Relaxed point defects in NiCa2La2O8 (P21/c)

Each is one defect in a periodic cell, named by the atoms that it adds and removes. Nearby atoms may have rearranged, and its site needn't be the most stable one. Unless it was free, the lattice is the bulk crystal's, which may come from another functional.

One Ca vacancy (Ca15La16Ni8O64, charge -2), loosely relaxed in r2SCAN:
103
Lattice="-3.8319 6.2121 8.5196 3.8319 6.2121 -8.5196 -12.628 0 0.0088" pbc="T T T"
O -4.097 6.009 -7.678
O 2.06 6.025 -7.746
Ca 0.047 6.869 -7.106
O -8.22 5.23 -7.025
O -1.731 5.263 -7.013
La -9.372 6.75 -5.551
La -3.229 6.744 -5.551
O -4.723 4.736 -5.152
O 1.521 4.747 -5.217
O -0.933 6.831 -4.512
Ni -4.389 3.101 -4.243
O -7.327 6.904 -4.238
O -1.607 5.583 -4.002
O -7.953 5.591 -3.858
O 0.217 3.242 -3.457
O -6.101 3.287 -3.469
O -6.1 9.469 -3.471
O 0.213 9.477 -3.473
O -10.334 7.694 -3.292
O -4.004 7.674 -3.296
La -5.651 5.702 -2.97
La 0.669 5.68 -3.015
Ca -1.857 2.445 -2.854
Ca -8.171 2.457 -2.903
Ca -1.861 8.657 -2.877
O -10.029 4.044 -2.776
Ca -8.19 8.715 -2.807
O -3.679 4.022 -2.726
O -10.007 10.284 -2.721
O -3.684 10.267 -2.721
O -0.706 7.149 -1.516
O -7.015 7.167 -1.459
Ca -8.83 5.505 -1.395
Ca -2.527 5.556 -1.405
La -5.068 2.563 -1.269
La -11.38 8.799 -1.258
La -5.059 8.788 -1.266
La -11.32 2.522 -1.198
O -0.383 4.553 -0.974
O -0.424 10.743 -0.976
O -6.639 4.595 -0.933
O -6.693 10.756 -0.94
O -10.909 6.375 -0.807
O -4.591 6.383 -0.787
O -8.919 2.678 -0.536
O -2.837 2.488 -0.238
O -9.148 8.702 -0.211
O -2.841 8.659 -0.231
Ni -12.615 6.195 -0.012
Ni -6.297 6.222 0.019
Ni -6.286 12.399 0.004
O -9.715 3.779 0.123
O -3.526 3.733 0.269
O -9.826 9.947 0.302
O -3.535 9.894 0.296
O -1.695 6.047 0.781
O -8.007 6.052 0.808
O -5.921 1.645 0.945
O -12.429 1.671 0.894
O -12.237 7.834 0.944
O -5.913 7.869 0.977
La -7.555 3.613 1.265
La -1.26 3.625 1.262
La -7.545 9.837 1.286
La -1.268 9.838 1.262
Ca -10.093 6.863 1.416
Ca -3.771 6.872 1.395
O -11.894 5.233 1.472
O -5.592 5.273 1.519
O -8.86 2.213 2.784
O -2.611 2.162 2.767
Ca -10.726 3.61 2.819
O -8.937 8.407 2.757
O -2.623 8.355 2.761
Ca -10.721 10.131 2.803
Ca -4.439 3.766 2.863
Ca -4.445 9.96 2.867
La -13.266 6.726 2.989
La -6.984 6.725 2.998
O -8.602 4.754 3.31
O -2.295 4.762 3.303
O -12.825 2.959 3.486
O -6.495 2.965 3.483
O -6.511 9.138 3.485
O -12.816 9.164 3.453
O -10.991 6.821 3.914
O -4.734 6.829 3.981
Ni -14.535 3.111 4.276
Ni -8.204 3.124 4.268
Ni -1.913 9.31 4.255
O -11.652 5.545 4.367
O -5.41 5.573 4.474
O -14.137 7.662 5.206
O -7.854 7.651 5.213
La -9.514 5.668 5.518
La -3.177 5.693 5.516
O -10.865 7.12 7.006
O -4.603 7.133 6.984
Ca -6.382 5.552 7.116
Ca -12.786 5.651 7.394
O -14.866 6.378 7.664
O -8.422 6.378 7.707
Ni -3.895 6.212 8.506

One Ca vacancy (Ca15La16Ni8O64, charge -1, atomic moments summing to 0.9 μB), loosely relaxed in r2SCAN:
103
Lattice="-3.8319 6.2121 8.5196 3.8319 6.2121 -8.5196 -12.628 0 0.0088" pbc="T T T"
O 2.058 6.029 -7.752
O -4.097 6.017 -7.68
Ca 0.041 6.863 -7.106
O -8.223 5.236 -7.028
O -1.737 5.261 -7.013
La -3.224 6.74 -5.554
La -9.394 6.757 -5.571
O -4.721 4.735 -5.152
O 1.527 4.751 -5.216
O -0.931 6.826 -4.513
O -7.316 6.887 -4.255
Ni -4.389 3.099 -4.245
Ni -10.7 9.322 -4.243
O -1.601 5.583 -4.004
O -7.936 5.596 -3.893
O 0.226 3.247 -3.458
O -6.102 3.283 -3.476
O -6.105 9.462 -3.476
O 0.218 9.473 -3.475
O -10.323 7.693 -3.29
O -4.007 7.669 -3.292
La -5.631 5.684 -2.953
La 0.677 5.686 -3.012
Ca -8.169 2.464 -2.896
Ca -1.859 2.453 -2.853
Ca -1.863 8.667 -2.869
O -10.013 4.054 -2.777
Ca -8.197 8.736 -2.794
O -3.681 4.027 -2.727
O -10.005 10.292 -2.723
O -3.691 10.268 -2.725
O -7.017 7.159 -1.471
O -0.7 7.152 -1.515
Ca -8.831 5.519 -1.384
Ca -2.519 5.565 -1.404
La -5.073 2.561 -1.263
La -11.379 8.801 -1.258
La -5.066 8.793 -1.263
La -11.338 2.524 -1.207
O -0.381 4.557 -0.973
O -0.423 10.747 -0.979
O -6.647 4.588 -0.935
O -6.698 10.758 -0.942
O -10.907 6.37 -0.797
O -4.594 6.377 -0.782
O -8.941 2.678 -0.515
O -2.836 2.494 -0.238
O -9.14 8.707 -0.22
O -2.845 8.662 -0.231
Ni -12.613 6.197 -0.009
Ni -6.302 6.217 0.016
Ni -6.289 12.399 0.004
O -9.728 3.758 0.149
O -3.529 3.726 0.275
O -9.82 9.942 0.301
O -3.541 9.886 0.302
O -8.012 6.046 0.802
O -1.696 6.054 0.779
O -5.921 1.643 0.947
O -12.435 1.674 0.891
O -12.237 7.837 0.947
O -5.923 7.862 0.972
La -7.538 3.608 1.269
La -1.26 3.635 1.261
La -7.536 9.836 1.284
La -1.267 9.84 1.259
Ca -10.097 6.859 1.419
Ca -3.776 6.869 1.399
O -11.897 5.235 1.478
O -5.6 5.271 1.518
O -8.865 2.203 2.791
O -2.606 2.158 2.769
Ca -10.726 3.603 2.809
O -8.934 8.402 2.756
O -2.616 8.356 2.766
Ca -10.711 10.121 2.781
Ca -4.436 3.758 2.861
Ca -4.441 9.958 2.866
La -13.276 6.731 2.982
La -6.986 6.728 2.996
O -8.604 4.749 3.309
O -2.291 4.76 3.302
O -12.82 2.958 3.492
O -6.499 2.961 3.488
O -6.511 9.14 3.487
O -12.807 9.169 3.458
O -10.995 6.811 3.92
O -4.737 6.827 3.981
Ni -8.208 3.119 4.269
Ni -14.532 9.315 4.264
O -11.651 5.546 4.363
O -5.41 5.575 4.472
O -7.856 7.65 5.215
O -14.132 7.667 5.208
La -9.509 5.66 5.532
La -3.174 5.694 5.513
O -10.865 7.124 7.006
O -4.6 7.139 6.98
Ca -6.381 5.561 7.11
Ca -12.788 5.661 7.396
O -14.87 6.381 7.67
O -8.426 6.375 7.712
Ni -3.898 6.216 8.502

One La vacancy (Ca16La15Ni8O64, charge -3), loosely relaxed in r2SCAN:
103
Lattice="-3.8319 6.2121 8.5196 3.8319 6.2121 -8.5196 -12.628 0 0.0088" pbc="T T T"
Ni -2.478 6.205 -8.463
O 2.105 6.086 -7.85
O -4.21 6.045 -7.67
O -8.06 5.25 -7.123
Ca -6.411 6.882 -7.058
O -1.78 5.278 -6.953
Ca 0.196 6.816 -6.958
La -3.168 6.746 -5.514
O 1.389 4.686 -5.269
O -4.722 4.712 -5.142
O -6.938 6.635 -4.667
O -0.945 6.882 -4.489
Ni -4.441 9.321 -4.244
O -1.59 5.618 -3.977
O -7.854 5.678 -3.944
O 0.202 3.236 -3.496
O -6.163 9.453 -3.455
O -6.105 3.253 -3.413
O 0.147 9.529 -3.446
O -4.052 7.674 -3.306
Ca -8.186 8.077 -3.348
O -10.461 7.774 -3.248
La 0.781 5.753 -3.135
Ca -8.185 2.395 -2.883
Ca -1.852 2.439 -2.857
La -5.599 5.638 -2.938
O -9.988 4.064 -2.816
Ca -1.882 8.653 -2.823
O -3.67 3.996 -2.716
O -10.066 10.308 -2.73
O -3.735 10.251 -2.735
O -7.007 7.126 -1.486
O -0.684 7.123 -1.536
Ca -8.832 5.488 -1.353
Ca -2.454 5.491 -1.383
La -11.348 2.611 -1.288
La -5.053 2.534 -1.208
La -11.371 8.829 -1.241
La -5.106 8.795 -1.25
O -0.327 4.542 -0.995
O -0.395 10.817 -0.989
O -6.654 4.562 -0.889
O -6.658 10.778 -0.868
O -10.879 6.376 -0.815
O -4.574 6.373 -0.765
O -8.995 2.583 -0.41
O -2.813 2.455 -0.271
O -2.807 8.715 -0.247
O -9.174 8.674 -0.111
Ni 0.001 0.044 -0.03
Ni -12.594 6.178 -0.03
Ni -6.296 6.211 0.031
O -9.721 3.784 0.146
O -3.452 3.74 0.186
O -3.537 9.927 0.27
O -9.833 9.952 0.347
O -12.178 1.739 0.822
O -1.668 5.984 0.764
O -8.013 6.058 0.819
O -12.262 7.835 0.929
O -5.934 1.652 0.993
O -5.911 7.867 0.984
La -1.225 3.446 1.325
La -7.572 3.622 1.287
La -7.594 9.845 1.311
La -1.242 10.029 1.316
Ca -3.727 6.838 1.373
Ca -10.112 6.941 1.398
O -11.867 5.266 1.48
O -5.603 5.283 1.536
O -8.969 2.206 2.742
O -2.624 8.326 2.737
O -2.753 2.3 2.769
O -8.951 8.38 2.802
Ca -4.469 9.885 2.822
Ca -10.81 3.832 2.91
Ca -4.473 3.806 2.914
La -13.284 6.722 2.945
La -7.004 6.732 3.018
Ca -10.845 10.222 2.978
O -8.64 4.766 3.339
O -2.352 4.84 3.31
O -12.834 9.159 3.443
O -6.558 2.958 3.493
O -12.874 3.086 3.489
O -6.537 9.123 3.493
O -11.023 6.851 4.012
O -4.792 6.861 4.033
Ni -1.936 9.302 4.216
Ni -1.968 3.159 4.273
Ni -8.232 9.284 4.299
O -11.713 5.601 4.5
O -5.467 5.615 4.549
O -14.139 7.671 5.181
O -7.856 7.62 5.251
La -3.161 5.714 5.523
La -9.513 5.671 5.571
O -10.862 7.112 7.044
O -4.532 7.188 6.974
Ca -6.37 5.591 7.102
Ca -12.685 5.448 7.176
O -14.719 6.395 7.704
O -8.443 6.365 7.78

One La vacancy (Ca16La15Ni8O64, charge -2, atomic moments summing to 0.9 μB), loosely relaxed in r2SCAN:
103
Lattice="-3.8319 6.2121 8.5196 3.8319 6.2121 -8.5196 -12.628 0 0.0088" pbc="T T T"
Ni -2.469 6.204 -8.461
O 2.135 6.071 -7.827
O -4.205 6.045 -7.68
O -8.023 5.26 -7.167
Ca -6.34 6.921 -7.1
O -1.776 5.268 -6.951
Ca 0.199 6.807 -6.943
La -3.153 6.748 -5.508
O 1.387 4.666 -5.283
O -4.718 4.724 -5.133
O -6.935 6.596 -4.695
O -0.937 6.877 -4.494
Ni -4.403 3.081 -4.214
Ni -4.437 9.316 -4.246
O -1.581 5.614 -3.977
O -7.844 5.664 -3.944
O 0.204 3.23 -3.496
O -6.16 9.443 -3.459
O -6.11 3.267 -3.41
Ca -8.191 8.069 -3.376
O 0.14 9.534 -3.449
O -4.05 7.671 -3.305
O -10.473 7.773 -3.261
La 0.779 5.75 -3.147
Ca -8.189 2.395 -2.881
Ca -1.859 2.44 -2.856
La -5.585 5.643 -2.914
O -9.99 4.055 -2.817
Ca -1.888 8.646 -2.834
O -3.671 4.002 -2.713
O -3.737 10.245 -2.732
O -10.08 10.311 -2.729
O -7.027 7.138 -1.487
O -0.676 7.126 -1.544
Ca -2.445 5.5 -1.393
La -11.351 2.617 -1.307
Ca -8.837 5.483 -1.344
La -11.401 8.812 -1.274
La -5.12 8.791 -1.252
La -5.049 2.537 -1.204
O -0.308 4.546 -0.998
O -0.392 10.807 -0.979
O -6.661 4.569 -0.887
O -6.662 10.777 -0.865
O -10.877 6.382 -0.815
O -4.583 6.377 -0.767
O -9.022 2.566 -0.376
O -2.793 2.466 -0.293
O -2.806 8.716 -0.25
O -9.25 8.728 -0.06
Ni 0.012 0.046 -0.029
Ni -12.595 6.184 -0.031
Ni -6.306 6.221 0.03
O -3.439 3.725 0.182
O -9.741 3.771 0.173
O -3.531 9.928 0.269
O -9.861 10.013 0.32
O -12.159 1.735 0.805
O -1.667 5.989 0.761
O -8.022 6.069 0.824
O -12.271 7.845 0.929
O -5.93 1.648 0.999
O -5.921 7.877 0.984
La -1.227 3.451 1.325
La -7.559 3.635 1.296
La -7.588 9.861 1.333
La -1.262 9.969 1.311
Ca -3.737 6.823 1.372
Ca -10.128 6.922 1.421
O -11.875 5.269 1.484
O -5.608 5.287 1.533
O -8.964 2.202 2.745
O -2.619 8.317 2.729
O -2.758 2.307 2.768
O -8.967 8.406 2.799
Ca -4.473 9.861 2.829
Ca -10.808 3.833 2.913
Ca -4.478 3.802 2.907
La -13.282 6.709 2.948
La -7.003 6.74 3.016
Ca -10.824 10.2 3.013
O -8.636 4.767 3.345
O -2.362 4.848 3.31
O -12.837 9.156 3.435
O -6.554 2.959 3.495
O -12.881 3.096 3.48
O -6.544 9.129 3.497
O -11.024 6.851 4.018
O -4.793 6.865 4.051
Ni -1.936 9.289 4.214
Ni -1.968 3.16 4.267
O -11.716 5.61 4.52
O -5.466 5.616 4.566
O -7.865 7.625 5.247
O -14.139 7.659 5.183
La -3.157 5.714 5.516
La -9.502 5.666 5.574
O -10.852 7.12 7.047
O -4.525 7.179 7.004
Ca -12.66 5.473 7.121
Ca -6.375 5.582 7.114
O -14.71 6.386 7.701
O -8.434 6.362 7.789

One Ni vacancy (Ca16La16Ni7O64, charge -2, atomic moments summing to 1.7 μB), loosely relaxed in r2SCAN:
103
Lattice="-3.8319 6.2121 8.5196 3.8319 6.2121 -8.5196 -12.628 0 0.0088" pbc="T T T"
O -4.186 6.026 -7.73
O 1.904 5.999 -7.613
Ca -6.341 6.75 -7.208
O -1.794 5.283 -7.005
Ca -0.03 6.922 -7.037
O -8.006 5.174 -6.787
La -9.382 6.742 -5.68
La -3.155 6.746 -5.494
O -4.801 4.741 -5.205
O 1.591 4.759 -5.212
O -0.848 6.767 -4.602
O -7.266 6.881 -4.38
Ni -4.398 3.107 -4.257
Ni 1.917 3.105 -4.26
O -1.552 5.561 -4.057
O -8.009 5.696 -3.832
O 0.208 3.303 -3.51
O 0.226 9.448 -3.496
O -6.123 9.48 -3.493
O -6.108 3.262 -3.433
O -10.349 7.651 -3.348
O -4.008 7.687 -3.275
La -5.68 5.69 -2.992
La 0.7 5.673 -3.02
Ca -1.859 2.576 -2.906
Ca -8.188 8.597 -2.912
Ca -8.237 2.432 -2.805
O -3.705 4.081 -2.764
O -10.042 4.017 -2.722
Ca -1.848 8.823 -2.715
O -10.008 10.216 -2.728
O -3.728 10.298 -2.74
O -0.714 7.119 -1.526
O -7.017 7.173 -1.474
Ca -8.852 5.542 -1.406
Ca -2.528 5.589 -1.391
La -5.05 2.566 -1.275
La -11.417 8.779 -1.283
La -5.069 8.798 -1.259
La -11.445 2.496 -1.164
O -0.726 10.339 -1.199
O -6.69 4.572 -0.954
O -0.391 4.567 -0.954
O -6.65 10.767 -0.937
O -10.92 6.38 -0.789
O -4.616 6.361 -0.8
O -9.056 2.579 -0.364
O -2.785 2.505 -0.277
O -9.136 8.7 -0.221
O -2.924 8.6 -0.134
Ni -6.314 0 0.004
Ni -6.314 6.212 0.004
Ni 0.001 6.214 -0.001
O -9.704 3.825 0.141
O -3.492 3.724 0.228
O -9.844 9.919 0.283
O -3.571 9.846 0.371
O -1.706 6.046 0.796
O -8.013 6.064 0.807
O -5.978 1.657 0.944
O -12.236 7.859 0.962
O -5.938 7.852 0.961
O -11.903 2.087 1.208
La -1.184 9.929 1.173
La -7.558 3.626 1.268
La -1.214 3.649 1.291
La -7.578 9.858 1.282
Ca -10.1 6.835 1.401
Ca -3.775 6.881 1.413
O -11.914 5.306 1.533
O -5.611 5.252 1.481
O -8.901 2.127 2.747
O -2.619 2.207 2.736
Ca -10.78 3.602 2.723
O -2.586 8.408 2.729
O -8.924 8.344 2.771
Ca -4.391 9.994 2.813
Ca -4.438 3.826 2.918
Ca -10.768 9.85 2.915
La -6.95 6.735 2.999
La -13.33 6.752 3.027
O -8.62 4.739 3.282
O -2.279 4.775 3.357
O -6.52 9.164 3.441
O -6.505 2.945 3.501
O -12.855 2.975 3.503
O -12.836 9.122 3.517
O -4.619 6.728 3.838
O -11.077 6.865 4.064
Ni -8.231 3.107 4.263
Ni -1.916 3.107 4.259
O -5.362 5.543 4.386
O -11.781 5.659 4.61
O -14.219 7.663 5.221
O -7.827 7.685 5.212
La -9.474 5.68 5.501
La -3.248 5.678 5.687
O -4.62 7.25 6.793
Ca -12.598 5.501 7.044
O -10.835 7.141 7.013
Ca -6.286 5.677 7.213
O -14.532 6.424 7.619
O -8.442 6.398 7.738

One Ni vacancy (Ca16La16Ni7O64, charge -4), loosely relaxed in r2SCAN:
103
Lattice="-3.8319 6.2121 8.5196 3.8319 6.2121 -8.5196 -12.628 0 0.0088" pbc="T T T"
O -4.187 6.016 -7.733
O 1.889 6.007 -7.55
Ca -6.403 6.664 -7.294
O -1.804 5.287 -7.003
Ca -0.02 6.926 -7.028
O -8.029 5.154 -6.74
La -9.393 6.733 -5.696
La -3.164 6.751 -5.499
O -4.796 4.738 -5.203
O 1.582 4.757 -5.17
O -0.853 6.772 -4.61
Ni -4.398 3.107 -4.256
Ni 1.916 3.106 -4.26
O -7.27 6.876 -4.346
O -1.556 5.55 -4.077
O -8.011 5.687 -3.797
O 0.204 3.308 -3.514
O -6.126 9.478 -3.495
O 0.227 9.452 -3.499
O -6.106 3.264 -3.428
O -10.36 7.648 -3.338
O -4.014 7.685 -3.281
La -5.684 5.691 -2.985
La 0.702 5.669 -3.014
Ca -1.84 2.571 -2.915
Ca -8.203 8.593 -2.916
Ca -8.245 2.418 -2.805
O -3.702 4.083 -2.768
O -10.029 4.01 -2.717
Ca -1.847 8.857 -2.693
O -9.992 10.197 -2.724
O -3.735 10.301 -2.738
O -0.728 7.119 -1.523
O -7.019 7.17 -1.473
Ca -8.858 5.534 -1.405
Ca -2.532 5.575 -1.379
La -5.048 2.584 -1.262
La -11.417 8.783 -1.289
La -5.067 8.79 -1.259
La -11.425 2.442 -1.188
O -0.742 10.336 -1.186
O -6.691 4.575 -0.951
O -0.397 4.567 -0.953
O -6.638 10.765 -0.934
O -10.921 6.384 -0.787
O -4.617 6.357 -0.804
O -9.026 2.594 -0.371
O -2.796 2.528 -0.286
O -9.118 8.672 -0.23
O -2.937 8.583 -0.13
Ni -6.314 0.001 0.004
Ni -6.315 6.212 0.004
Ni 0 6.213 -0.001
O -9.693 3.841 0.136
O -3.51 3.753 0.238
O -9.833 9.896 0.294
O -3.602 9.829 0.378
O -1.707 6.04 0.794
O -8.013 6.067 0.811
O -5.991 1.661 0.942
O -5.939 7.849 0.958
O -12.231 7.858 0.959
O -11.881 2.088 1.198
La -1.203 9.983 1.198
La -7.566 3.634 1.267
La -1.207 3.636 1.292
La -7.581 9.842 1.269
Ca -10.097 6.851 1.385
Ca -3.772 6.89 1.412
O -11.9 5.306 1.53
O -5.612 5.253 1.48
O -8.895 2.124 2.746
O -2.635 2.227 2.73
Ca -10.781 3.569 2.7
O -2.598 8.414 2.724
O -8.927 8.342 2.775
Ca -4.381 10.007 2.812
Ca -4.426 3.831 2.923
Ca -10.787 9.854 2.923
La -6.944 6.734 2.991
La -13.328 6.756 3.021
O -8.617 4.741 3.289
O -2.266 4.776 3.343
O -6.522 9.162 3.435
O -6.504 2.948 3.501
O -12.852 2.971 3.506
O -12.831 9.117 3.522
O -4.617 6.738 3.804
O -11.072 6.876 4.084
Ni -8.231 3.107 4.263
Ni -1.915 3.106 4.259
O -5.358 5.548 4.353
O -11.775 5.654 4.617
O -14.207 7.668 5.178
O -7.833 7.687 5.21
La -9.467 5.674 5.508
La -3.235 5.693 5.701
O -4.596 7.272 6.749
Ca -12.607 5.498 7.035
O -10.825 7.139 7.011
Ca -6.224 5.76 7.303
O -14.514 6.418 7.56
O -8.442 6.41 7.74

One Ni vacancy (Ca16La16Ni7O64, charge -3, atomic moments summing to 0.9 μB), loosely relaxed in r2SCAN:
103
Lattice="-3.8319 6.2121 8.5196 3.8319 6.2121 -8.5196 -12.628 0 0.0088" pbc="T T T"
O -4.187 6.018 -7.733
O 1.896 6.001 -7.57
Ca -6.375 6.697 -7.259
O -1.8 5.285 -7.003
Ca -0.03 6.928 -7.028
O -8.025 5.165 -6.76
La -9.386 6.734 -5.676
La -3.162 6.75 -5.5
O -4.798 4.737 -5.205
O 1.582 4.756 -5.198
O -0.85 6.767 -4.611
O -7.265 6.879 -4.362
Ni -4.398 3.107 -4.256
Ni 1.916 3.107 -4.26
O -1.559 5.558 -4.066
O -8.013 5.698 -3.805
O 0.205 3.31 -3.516
O 0.226 9.446 -3.502
O -6.124 9.479 -3.495
O -6.107 3.262 -3.432
O -10.354 7.649 -3.342
O -4.014 7.685 -3.278
La -5.685 5.685 -2.984
La 0.699 5.678 -3.02
Ca -1.849 2.574 -2.912
Ca -8.196 8.597 -2.91
Ca -8.239 2.428 -2.801
O -3.702 4.083 -2.767
O -10.036 4.019 -2.723
Ca -1.849 8.848 -2.701
O -10.002 10.207 -2.725
O -3.731 10.3 -2.738
O -0.721 7.123 -1.523
O -7.015 7.174 -1.472
Ca -8.851 5.546 -1.408
Ca -2.532 5.585 -1.386
La -5.052 2.583 -1.263
La -11.407 8.775 -1.29
La -5.07 8.799 -1.254
La -11.439 2.476 -1.184
O -0.735 10.34 -1.189
O -6.693 4.576 -0.953
O -0.397 4.569 -0.956
O -6.642 10.767 -0.937
O -10.922 6.379 -0.788
O -4.616 6.359 -0.802
O -9.047 2.588 -0.372
O -2.79 2.514 -0.279
O -9.128 8.686 -0.226
O -2.928 8.592 -0.129
Ni -6.314 0 0.004
Ni -6.314 6.212 0.004
Ni 0 6.212 -0.001
O -9.7 3.833 0.137
O -3.5 3.739 0.233
O -9.838 9.911 0.287
O -3.581 9.837 0.379
O -1.707 6.045 0.794
O -8.012 6.065 0.809
O -5.986 1.658 0.944
O -5.935 7.848 0.961
O -12.232 7.857 0.961
O -11.894 2.083 1.197
La -1.191 9.952 1.196
La -7.557 3.627 1.262
La -1.219 3.649 1.294
La -7.575 9.842 1.27
Ca -10.096 6.841 1.393
Ca -3.777 6.879 1.415
O -5.613 5.25 1.48
O -11.907 5.302 1.53
O -8.896 2.125 2.746
O -2.626 2.218 2.731
Ca -10.779 3.574 2.706
O -2.592 8.406 2.732
O -8.926 8.342 2.775
Ca -4.389 9.998 2.809
Ca -4.433 3.826 2.917
Ca -10.779 9.851 2.92
La -13.327 6.747 3.027
La -6.944 6.739 2.991
O -8.616 4.739 3.284
O -2.274 4.775 3.348
O -6.521 9.162 3.44
O -6.505 2.946 3.501
O -12.854 2.977 3.509
O -12.833 9.115 3.524
O -4.615 6.726 3.812
O -11.069 6.866 4.073
Ni -8.23 3.107 4.264
Ni -1.916 3.106 4.259
O -5.363 5.545 4.369
O -11.778 5.658 4.618
O -14.211 7.67 5.207
O -7.83 7.688 5.212
La -9.465 5.676 5.508
La -3.242 5.688 5.683
O -4.602 7.259 6.767
Ca -12.598 5.497 7.035
O -10.829 7.14 7.011
Ca -6.253 5.728 7.266
O -14.524 6.425 7.576
O -8.441 6.407 7.74

One O vacancy (Ca16La16Ni8O63, charge +2), loosely relaxed in r2SCAN:
103
Lattice="-3.8319 6.2121 8.5196 3.8319 6.2121 -8.5196 -12.628 0 0.0088" pbc="T T T"
O -4.221 6.028 -7.753
O 2.137 6.061 -7.712
Ca -6.271 6.852 -7.112
Ca 0.033 6.854 -7.121
O -8.082 5.286 -6.997
O -1.802 5.25 -7.033
La -3.17 6.747 -5.57
La -9.435 6.704 -5.479
O -4.759 4.746 -5.209
O 1.489 4.751 -5.248
O -7.202 6.83 -4.475
O -0.94 6.857 -4.528
Ni 1.902 3.121 -4.278
Ni -4.383 3.098 -4.244
Ni -10.714 9.29 -4.204
O -1.621 5.606 -4.018
O -7.875 5.586 -3.949
O 0.191 3.274 -3.489
O -6.103 9.495 -3.476
O -6.088 3.274 -3.446
O 0.201 9.491 -3.449
O -4.027 7.695 -3.347
O -10.339 7.597 -3.158
La 0.603 5.674 -3.111
La -5.597 5.697 -2.997
Ca -1.867 2.423 -2.884
Ca -8.17 2.479 -2.861
Ca -1.886 8.642 -2.902
O -10.044 4.116 -2.779
Ca -8.161 8.665 -2.837
O -3.68 10.27 -2.789
O -3.664 4.031 -2.745
O -10 10.251 -2.709
Ca -8.702 5.544 -1.487
O -0.556 7.116 -1.477
O -6.995 7.177 -1.504
Ca -2.557 5.484 -1.396
La -11.375 2.599 -1.27
La -5.063 2.574 -1.257
La -5.045 8.814 -1.282
La -11.427 8.924 -1.24
O -6.659 4.597 -0.963
O -6.731 10.755 -0.97
O -0.341 4.6 -0.936
O -0.36 10.81 -0.943
O -4.578 6.395 -0.795
O -9.093 2.649 -0.387
O -2.754 8.689 -0.296
O -2.813 2.48 -0.23
O -9.29 8.516 -0.095
Ni -12.619 0.022 0.017
Ni -6.296 6.237 -0.005
Ni -6.332 12.407 -0.014
O -9.808 3.867 0.141
Ni -0.1 6.183 0.06
O -3.444 9.932 0.209
O -3.491 3.724 0.286
O -9.921 9.787 0.422
O -1.728 6.011 0.8
O -8.024 6.074 0.763
O -5.955 1.629 0.935
O -12.176 7.754 0.904
O -12.235 1.66 0.974
O -5.915 7.881 0.953
La -7.595 9.81 1.248
La -1.255 3.549 1.3
La -7.572 3.662 1.251
La -1.247 9.857 1.269
Ca -3.809 6.898 1.384
O -11.908 5.26 1.461
O -5.598 5.289 1.494
Ca -10.039 6.854 1.614
O -8.959 2.193 2.717
O -2.614 8.369 2.744
O -2.62 2.126 2.813
O -8.925 8.37 2.812
Ca -4.485 9.936 2.812
Ca -10.78 3.74 2.894
Ca -4.452 3.778 2.866
Ca -10.744 9.994 2.894
La -13.298 6.74 3.035
La -6.95 6.729 2.995
O -2.255 4.707 3.335
O -8.648 4.789 3.277
O -6.533 2.964 3.436
O -12.845 2.895 3.524
O -6.524 9.137 3.458
O -12.841 9.166 3.462
O -11.054 6.837 3.986
O -4.688 6.831 3.966
Ni -8.238 3.126 4.232
O -11.736 5.592 4.498
O -5.381 5.595 4.488
O -14.154 7.697 5.21
O -7.836 7.661 5.223
La -9.477 5.694 5.521
La -3.171 5.721 5.518
O -10.857 7.156 7
O -4.536 7.162 7.021
Ca -12.659 5.615 7.087
Ca -6.368 5.554 7.127
O -14.739 6.394 7.737
O -8.449 6.353 7.727
